Relaxed structures from a DFT study of CHOH adsorbed on Al-terminated RuAl(100)

They can include metastable forms and reference structures, such as a clean host or a free molecule. Learned potentials proposed many of the starting structures, and made any amorphous part.

A slab (Al48CH2ORu36), relaxed in rev-vdW-DF2 with the first 48 atoms held:
88
Lattice="10.7907 0 0 -4.1503 9.9606 0 0 0 25" pbc="T T F"
Al 0 0 6
Al 4.15 0.83 6
Al 8.3 1.66 6
Al 1.66 2.49 6
Al 5.81 3.32 6
Al -0.83 4.15 6
Al 3.32 4.98 6
Al 7.471 5.81 6
Al 0.83 6.64 6
Al 4.98 7.471 6
Al -1.66 8.3 6
Al 2.49 9.131 6
Ru 2.075 0.415 7.496
Ru 6.225 1.245 7.496
Ru -0.415 2.075 7.496
Ru 3.735 2.905 7.496
Ru 7.886 3.735 7.496
Ru 1.245 4.565 7.496
Ru 5.395 5.395 7.496
Ru -1.245 6.225 7.496
Ru 2.905 7.056 7.496
Ru 7.055 7.886 7.496
Ru 0.415 8.716 7.496
Ru 4.565 9.546 7.496
Al 0 0 8.993
Al 4.15 0.83 8.993
Al 8.3 1.66 8.993
Al 1.66 2.49 8.993
Al 5.81 3.32 8.993
Al -0.83 4.15 8.993
Al 3.32 4.98 8.993
Al 7.471 5.81 8.993
Al 0.83 6.64 8.993
Al 4.98 7.471 8.993
Al -1.66 8.3 8.993
Al 2.49 9.131 8.993
Ru 2.075 0.415 10.489
Ru 6.225 1.245 10.489
Ru -0.415 2.075 10.489
Ru 3.735 2.905 10.489
Ru 7.886 3.735 10.489
Ru 1.245 4.565 10.489
Ru 5.395 5.395 10.489
Ru -1.245 6.225 10.489
Ru 2.905 7.056 10.489
Ru 7.055 7.886 10.489
Ru 0.415 8.716 10.489
Ru 4.565 9.546 10.489
Al 0.003 0.003 11.963
Al 4.15 0.834 11.96
Al 8.307 1.659 11.96
Al 1.654 2.507 12
Al 5.804 3.32 11.959
Al -0.808 4.153 11.973
Al 3.299 4.98 11.988
Al 7.468 5.813 11.96
Al 0.839 6.612 11.978
Al 4.98 7.466 11.964
Al -1.661 8.303 11.961
Al 2.492 9.127 11.96
Ru 2.079 0.409 13.529
Ru 6.237 1.239 13.523
Ru -0.408 2.082 13.525
Ru 3.733 2.911 13.503
Ru 7.864 3.731 13.495
Ru 5.401 5.398 13.532
Ru -1.246 6.225 13.528
Ru 2.908 7.052 13.534
Ru 7.057 7.887 13.519
Ru 0.414 8.731 13.503
Ru 4.565 9.546 13.507
Ru 1.254 4.541 13.687
Al 10.782 0.002 14.781
Al 4.158 0.853 14.778
Al 8.318 1.663 14.779
Al 5.79 3.309 14.775
Al -0.911 4.143 14.774
Al 7.471 5.811 14.783
Al 0.82 6.697 14.769
Al 4.982 7.481 14.785
Al -1.658 8.298 14.782
Al 2.496 9.122 14.785
Al 1.695 2.367 14.93
Al 3.393 5.006 14.869
C 1.385 4 15.945
O 2.616 4.751 16.597
H 0.575 4.203 16.679
H 3.047 4.106 17.19

A slab (Al48CH2ORu36), relaxed in rev-vdW-DF2 with the first 48 atoms held:
88
Lattice="10.7907 0 0 -4.1503 9.9606 0 0 0 25" pbc="T T F"
Al 0 0 6
Al 4.15 0.83 6
Al 8.3 1.66 6
Al 1.66 2.49 6
Al 5.81 3.32 6
Al -0.83 4.15 6
Al 3.32 4.98 6
Al 7.471 5.81 6
Al 0.83 6.64 6
Al 4.98 7.471 6
Al -1.66 8.3 6
Al 2.49 9.131 6
Ru 2.075 0.415 7.496
Ru 6.225 1.245 7.496
Ru -0.415 2.075 7.496
Ru 3.735 2.905 7.496
Ru 7.886 3.735 7.496
Ru 1.245 4.565 7.496
Ru 5.395 5.395 7.496
Ru -1.245 6.225 7.496
Ru 2.905 7.056 7.496
Ru 7.055 7.886 7.496
Ru 0.415 8.716 7.496
Ru 4.565 9.546 7.496
Al 0 0 8.993
Al 4.15 0.83 8.993
Al 8.3 1.66 8.993
Al 1.66 2.49 8.993
Al 5.81 3.32 8.993
Al -0.83 4.15 8.993
Al 3.32 4.98 8.993
Al 7.471 5.81 8.993
Al 0.83 6.64 8.993
Al 4.98 7.471 8.993
Al -1.66 8.3 8.993
Al 2.49 9.131 8.993
Ru 2.075 0.415 10.489
Ru 6.225 1.245 10.489
Ru -0.415 2.075 10.489
Ru 3.735 2.905 10.489
Ru 7.886 3.735 10.489
Ru 1.245 4.565 10.489
Ru 5.395 5.395 10.489
Ru -1.245 6.225 10.489
Ru 2.905 7.056 10.489
Ru 7.055 7.886 10.489
Ru 0.415 8.716 10.489
Ru 4.565 9.546 10.489
Al 4.2 0.83 11.976
Al 8.309 1.668 11.981
Al 1.639 2.537 11.977
Al 5.826 3.318 11.965
Al -0.822 4.165 11.996
Al 3.303 4.994 11.971
Al 7.481 5.811 11.977
Al 0.825 6.625 12.001
Al 4.983 7.47 11.967
Al -1.645 8.244 11.966
Al 2.474 9.128 11.976
Al 6.589 9.957 11.95
Ru 2.069 0.401 13.319
Ru 3.726 2.904 13.461
Ru 7.892 3.74 13.533
Ru 5.396 5.397 13.524
Ru 2.904 7.051 13.533
Ru 7.073 7.896 13.543
Ru 4.546 9.541 13.512
Ru 6.224 1.247 13.553
Ru -0.372 2.078 13.581
Ru 1.254 4.521 13.613
Ru -1.249 6.253 13.589
Ru 0.38 8.741 13.573
Al 6.637 9.956 14.746
Al 8.315 1.658 14.789
Al 5.788 3.316 14.778
Al -0.836 4.155 14.829
Al 3.333 4.95 14.8
Al 7.465 5.815 14.809
Al 0.836 6.649 14.809
Al 4.985 7.479 14.787
Al 2.474 9.128 14.798
Al 4.138 0.883 14.921
Al -1.69 8.423 14.906
Al 1.776 2.304 15
C 2.781 1.079 16.389
O -2.004 9.586 16.579
H 2.962 1.418 17.424
H -1.737 9.27 17.466

A slab (Al48CH2ORu36), relaxed in rev-vdW-DF2 with the first 48 atoms held:
88
Lattice="10.7907 0 0 -4.1503 9.9606 0 0 0 25" pbc="T T F"
Al 0 0 6
Al 4.15 0.83 6
Al 8.3 1.66 6
Al 1.66 2.49 6
Al 5.81 3.32 6
Al -0.83 4.15 6
Al 3.32 4.98 6
Al 7.471 5.81 6
Al 0.83 6.64 6
Al 4.98 7.471 6
Al -1.66 8.3 6
Al 2.49 9.131 6
Ru 2.075 0.415 7.496
Ru 6.225 1.245 7.496
Ru -0.415 2.075 7.496
Ru 3.735 2.905 7.496
Ru 7.886 3.735 7.496
Ru 1.245 4.565 7.496
Ru 5.395 5.395 7.496
Ru -1.245 6.225 7.496
Ru 2.905 7.056 7.496
Ru 7.055 7.886 7.496
Ru 0.415 8.716 7.496
Ru 4.565 9.546 7.496
Al 0 0 8.993
Al 4.15 0.83 8.993
Al 8.3 1.66 8.993
Al 1.66 2.49 8.993
Al 5.81 3.32 8.993
Al -0.83 4.15 8.993
Al 3.32 4.98 8.993
Al 7.471 5.81 8.993
Al 0.83 6.64 8.993
Al 4.98 7.471 8.993
Al -1.66 8.3 8.993
Al 2.49 9.131 8.993
Ru 2.075 0.415 10.489
Ru 6.225 1.245 10.489
Ru -0.415 2.075 10.489
Ru 3.735 2.905 10.489
Ru 7.886 3.735 10.489
Ru 1.245 4.565 10.489
Ru 5.395 5.395 10.489
Ru -1.245 6.225 10.489
Ru 2.905 7.056 10.489
Ru 7.055 7.886 10.489
Ru 0.415 8.716 10.489
Ru 4.565 9.546 10.489
Al 0.005 0.015 12.002
Al 4.139 0.83 11.977
Al 8.318 1.646 11.971
Al 1.652 2.475 11.996
Al 5.795 3.322 11.965
Al -0.809 4.104 11.977
Al 3.311 4.973 11.981
Al 7.421 5.811 11.976
Al 0.881 6.644 11.951
Al 4.996 7.473 11.976
Al -1.676 8.357 11.966
Al 2.488 9.131 11.967
Ru -1.239 6.239 13.319
Ru 6.225 1.243 13.524
Ru 3.729 2.901 13.533
Ru 7.894 3.736 13.461
Ru 2.924 7.06 13.513
Ru 0.398 8.705 13.543
Ru 4.566 9.55 13.533
Ru 2.079 0.387 13.59
Ru -0.424 2.12 13.613
Ru 1.202 4.562 13.581
Ru 5.397 5.393 13.552
Ru 7.09 7.86 13.573
Al 0.833 6.644 14.746
Al 4.156 0.825 14.81
Al 8.288 1.691 14.8
Al 1.666 2.485 14.829
Al 5.832 3.325 14.778
Al 3.306 4.982 14.79
Al 4.997 7.473 14.798
Al 2.485 9.122 14.787
Al 6.635 9.952 14.809
Al 7.482 5.757 14.921
Al -1.63 8.176 14.908
Al -0.946 4.337 15
C -1.952 5.559 16.392
O -1.317 7.018 16.58
H -2.131 5.224 17.428
H -1.584 7.332 17.467

A slab (Al48CH2ORu36), relaxed in rev-vdW-DF2 with the first 48 atoms held:
88
Lattice="10.7907 0 0 -4.1503 9.9606 0 0 0 25" pbc="T T F"
Al 0 0 6
Al 4.15 0.83 6
Al 8.3 1.66 6
Al 1.66 2.49 6
Al 5.81 3.32 6
Al -0.83 4.15 6
Al 3.32 4.98 6
Al 7.471 5.81 6
Al 0.83 6.64 6
Al 4.98 7.471 6
Al -1.66 8.3 6
Al 2.49 9.131 6
Ru 2.075 0.415 7.496
Ru 6.225 1.245 7.496
Ru -0.415 2.075 7.496
Ru 3.735 2.905 7.496
Ru 7.886 3.735 7.496
Ru 1.245 4.565 7.496
Ru 5.395 5.395 7.496
Ru -1.245 6.225 7.496
Ru 2.905 7.056 7.496
Ru 7.055 7.886 7.496
Ru 0.415 8.716 7.496
Ru 4.565 9.546 7.496
Al 0 0 8.993
Al 4.15 0.83 8.993
Al 8.3 1.66 8.993
Al 1.66 2.49 8.993
Al 5.81 3.32 8.993
Al -0.83 4.15 8.993
Al 3.32 4.98 8.993
Al 7.471 5.81 8.993
Al 0.83 6.64 8.993
Al 4.98 7.471 8.993
Al -1.66 8.3 8.993
Al 2.49 9.131 8.993
Ru 2.075 0.415 10.489
Ru 6.225 1.245 10.489
Ru -0.415 2.075 10.489
Ru 3.735 2.905 10.489
Ru 7.886 3.735 10.489
Ru 1.245 4.565 10.489
Ru 5.395 5.395 10.489
Ru -1.245 6.225 10.489
Ru 2.905 7.056 10.489
Ru 7.055 7.886 10.489
Ru 0.415 8.716 10.489
Ru 4.565 9.546 10.489
Al 3.271 4.974 11.947
Al 4.164 0.832 11.982
Al 8.3 1.625 11.986
Al 1.673 2.486 11.971
Al 5.814 3.275 11.973
Al -0.834 4.146 11.961
Al 7.518 5.821 11.972
Al 0.835 6.648 11.974
Al 4.963 7.532 11.967
Al -1.663 8.297 11.975
Al 2.495 9.157 11.999
Al 6.632 9.95 11.984
Ru 5.383 5.412 13.315
Ru 2.079 0.414 13.527
Ru -0.41 2.064 13.538
Ru 7.87 3.724 13.477
Ru 1.221 4.557 13.499
Ru -1.243 6.221 13.544
Ru 0.42 8.719 13.531
Ru 6.221 1.305 13.615
Ru 3.779 2.92 13.567
Ru 2.931 7.063 13.572
Ru 7.033 7.84 13.557
Ru 4.569 9.518 13.601
Al 3.3 4.972 14.722
Al 4.146 0.828 14.818
Al 8.307 1.679 14.814
Al 1.677 2.503 14.783
Al -0.858 4.141 14.781
Al 0.834 6.631 14.787
Al -1.672 8.293 14.785
Al 2.482 9.155 14.821
Al -4.137 9.928 14.803
Al 7.494 5.761 14.908
Al 5.021 7.353 14.935
Al 5.833 3.572 15.021
C 6.326 5.11 16.407
O 5.344 6.311 16.641
H 4.563 6.02 17.154
H 6.711 4.882 17.416
